Relaxed surfaces of Lu5Pb3 (P63/mcm)

Miller indices refer to the conventional cell with roughly a = 8.8 Å, c = 6.4 Å. A slab's termination, or an adsorbate's site, needn't be the most stable one. Unless it was free, the lattice is the bulk crystal's, which may come from another functional.

A (0001) slab (20 Lu and 12 Pb atoms), relaxed in r2SCAN:
32
Lattice="8.8041 0 0 -4.402 7.6245 0 0 0 28.121" pbc="T T F"
Lu 4.402 2.542 7.737
Pb 1.73 3.006 9.016
Pb -2.663 4.623 9.016
Pb 0.934 7.619 9.016
Lu -1.057 1.837 9.498
Lu 3.34 5.79 9.498
Lu -2.283 7.622 9.498
Lu 0 5.083 10.628
Lu 4.402 2.542 10.88
Pb -1.721 3.03 12.442
Pb 2.639 4.619 12.442
Pb -0.918 7.6 12.442
Lu 6.706 0.012 12.502
Lu 1.059 1.811 12.502
Lu 5.441 5.802 12.502
Lu 0 5.083 14.012
Lu 4.402 2.542 14.109
Lu -1.039 1.823 15.619
Lu 3.343 5.814 15.619
Lu -2.304 7.613 15.619
Pb 5.32 0.024 15.679
Pb 1.763 3.005 15.679
Pb 6.123 4.595 15.679
Lu 0 5.083 17.241
Lu 4.402 2.542 17.493
Lu 6.685 0.003 18.623
Lu 1.062 1.834 18.623
Lu 5.459 5.788 18.623
Pb 3.468 0.005 19.105
Pb 7.066 3.001 19.105
Pb 2.672 4.618 19.105
Lu 0 5.083 20.384

A (0001) slab (20 Lu and 12 Pb atoms), relaxed in r2SCAN with the first 16 atoms held:
32
Lattice="8.8041 0 0 -4.402 7.6245 0 0 0 26.5109" pbc="T T F"
Lu 2.077 0 10.84
Pb 5.335 0 10.84
Lu -1.038 1.799 10.84
Pb 1.734 3.004 10.84
Pb -2.668 4.621 10.84
Lu 3.364 5.826 10.84
Lu 4.402 2.542 12.45
Lu 0 5.083 12.45
Pb 3.469 0 14.061
Lu 6.727 0 14.061
Lu 1.038 1.799 14.061
Pb -1.734 3.004 14.061
Pb 2.668 4.621 14.061
Lu -3.364 5.826 14.061
Lu 4.402 2.542 15.671
Lu 0 5.083 15.671
Pb 3.418 0 7.555
Pb -1.709 2.96 7.555
Pb 2.693 4.665 7.555
Lu 6.629 0 7.857
Lu 1.087 1.883 7.857
Lu -3.315 5.741 7.857
Lu 4.402 2.542 9
Lu 0 5.083 9
Lu 2.113 0 17.028
Lu -1.057 1.83 17.028
Lu 3.345 5.794 17.028
Pb 5.334 0 17.561
Pb 1.735 3.005 17.561
Pb -2.667 4.619 17.561
Lu 4.402 2.542 18.859
Lu 0 5.083 18.859

A (10-12) slab (40 Lu and 24 Pb atoms), relaxed in r2SCAN:
64
Lattice="8.8041 0 0 0 16.5534 0 0 0 26.4771" pbc="T T F"
Pb 7.198 4.487 7.444
Pb 6.008 12.764 7.444
Lu 8.652 7.014 8.248
Lu 4.554 15.29 8.248
Pb 3.517 1.737 8.527
Lu 1.011 3.471 8.45
Pb 0.886 10.013 8.527
Lu 3.391 11.748 8.45
Lu 6.716 1.987 9.039
Lu 6.49 10.264 9.039
Lu 4.57 4.682 9.103
Lu 8.636 12.958 9.103
Lu 1.093 0.305 9.793
Lu 3.309 8.582 9.793
Pb 6.085 7.382 9.893
Pb 7.121 15.659 9.893
Pb 1.84 5.859 10.339
Pb 2.562 14.136 10.339
Lu 7.784 4.819 11.063
Lu 5.422 13.096 11.063
Lu 4.378 0.142 11.236
Lu 0.024 8.419 11.236
Lu 2.117 3.14 11.831
Pb 5.338 3.131 11.759
Lu 2.285 11.416 11.831
Pb 7.868 11.408 11.759
Lu 4.376 6.092 12.21
Lu 0.026 14.368 12.21
Lu 7.775 1.473 12.479
Lu 5.431 9.749 12.479
Pb 1.751 0.359 12.99
Pb 2.651 8.635 12.99
Pb 7.053 7.159 13.487
Pb 6.153 15.436 13.487
Lu 1.029 6.045 13.998
Lu 3.373 14.322 13.998
Lu 4.428 1.426 14.268
Lu 8.778 9.703 14.268
Lu 6.687 4.378 14.646
Lu 6.519 12.654 14.646
Pb 3.466 4.386 14.718
Pb 0.936 12.663 14.718
Lu 4.426 7.376 15.241
Lu 8.78 15.652 15.241
Lu 1.02 2.699 15.414
Lu 3.382 10.975 15.414
Pb 6.964 1.658 16.138
Pb 6.242 9.935 16.138
Pb 2.719 0.135 16.584
Pb 1.683 8.412 16.584
Lu 7.711 7.212 16.684
Lu 5.495 15.489 16.684
Lu 4.234 2.836 17.374
Lu 2.088 5.53 17.438
Lu 0.168 11.112 17.374
Lu 2.314 13.807 17.438
Pb 5.288 5.781 17.95
Pb 7.919 14.058 17.95
Lu 7.793 4.046 18.027
Lu 5.413 12.323 18.027
Lu 0.152 0.504 18.229
Lu 4.25 8.781 18.229
Pb 1.606 3.03 19.034
Pb 2.796 11.307 19.034

A (11-22) slab (40 Lu and 24 Pb atoms), relaxed in r2SCAN:
64
Lattice="10.9083 0 0 0 15.2491 0 0 0 24.5341" pbc="T T F"
Pb 7.578 0 7.618
Pb 6.769 4.669 7.916
Pb 6.769 10.58 7.916
Lu 2.282 1.776 8.063
Lu 2.282 13.473 8.063
Lu 9.004 2.641 8.28
Lu 3.736 4.856 8.255
Lu 3.736 10.393 8.255
Lu 9.004 12.608 8.28
Pb 0.644 4.546 8.431
Pb 0.644 10.703 8.431
Lu 6.989 7.625 8.505
Lu 0.787 7.625 8.716
Pb 10.837 0 8.92
Lu 5.618 1.805 9.095
Lu 5.618 13.444 9.095
Pb 3.909 7.625 9.805
Lu 9.382 5.788 10.303
Lu 9.382 9.461 10.303
Pb 3.368 3.016 10.829
Pb 3.368 12.233 10.829
Lu 0.249 2.51 10.902
Lu 5.739 5.14 10.859
Lu 5.739 10.109 10.859
Lu 0.249 12.739 10.902
Lu 3.141 0 11.045
Lu 8.238 0 10.962
Pb 8.035 3.013 11.277
Pb 8.035 12.237 11.277
Lu 2.048 5.83 11.574
Lu 2.048 9.419 11.574
Pb 7.431 7.625 11.782
Pb 0.424 0 12.752
Lu 5.807 1.795 12.961
Lu 5.807 13.454 12.961
Pb 10.729 4.612 13.257
Pb 10.729 10.637 13.257
Lu 4.714 7.625 13.489
Lu 7.606 5.114 13.632
Lu 10.526 7.625 13.572
Lu 7.606 10.135 13.632
Lu 2.116 2.485 13.675
Pb 4.487 4.608 13.705
Pb 4.487 10.641 13.705
Lu 2.116 12.764 13.675
Lu 9.381 1.837 14.231
Lu 9.381 13.412 14.231
Pb 3.946 0 14.729
Lu 2.237 5.82 15.439
Lu 2.237 9.429 15.439
Pb 7.926 7.625 15.614
Lu 7.068 0 15.818
Lu 0.866 0 16.029
Pb 7.211 3.079 16.103
Pb 7.211 12.17 16.103
Lu 4.119 2.769 16.28
Lu 9.759 4.984 16.254
Lu 9.759 10.265 16.254
Lu 4.119 12.48 16.28
Lu 5.573 5.848 16.472
Lu 5.573 9.401 16.472
Pb 1.086 2.955 16.618
Pb 1.086 12.294 16.618
Pb 0.277 7.625 16.916

A (10-10) slab (20 Lu and 12 Pb atoms), relaxed in r2SCAN:
32
Lattice="6.4405 0 0 0 8.8041 0 0 0 28.8725" pbc="T T F"
Pb 1.61 2.557 7.499
Pb 4.83 6.247 7.499
Lu 0 0 8.16
Lu 3.22 0 8.16
Lu 4.83 3.381 8.73
Lu 1.61 5.423 8.73
Lu 1.61 2.362 10.575
Lu 4.83 6.442 10.575
Pb 4.83 0.956 10.665
Pb 1.61 7.848 10.665
Lu 4.83 3.367 12.432
Lu 1.61 5.437 12.432
Lu 0 0 13.157
Lu 3.22 0 13.157
Pb 1.61 2.665 13.619
Pb 4.83 6.139 13.619
Pb 4.83 1.737 15.254
Pb 1.61 7.067 15.254
Lu 0 4.402 15.715
Lu 3.22 4.402 15.715
Lu 1.61 1.035 16.441
Lu 4.83 7.769 16.441
Pb 1.61 3.446 18.207
Pb 4.83 5.358 18.207
Lu 4.83 2.04 18.297
Lu 1.61 6.764 18.297
Lu 1.61 1.021 20.142
Lu 4.83 7.783 20.142
Lu 0 4.402 20.713
Lu 3.22 4.402 20.713
Pb 4.83 1.845 21.374
Pb 1.61 6.959 21.374
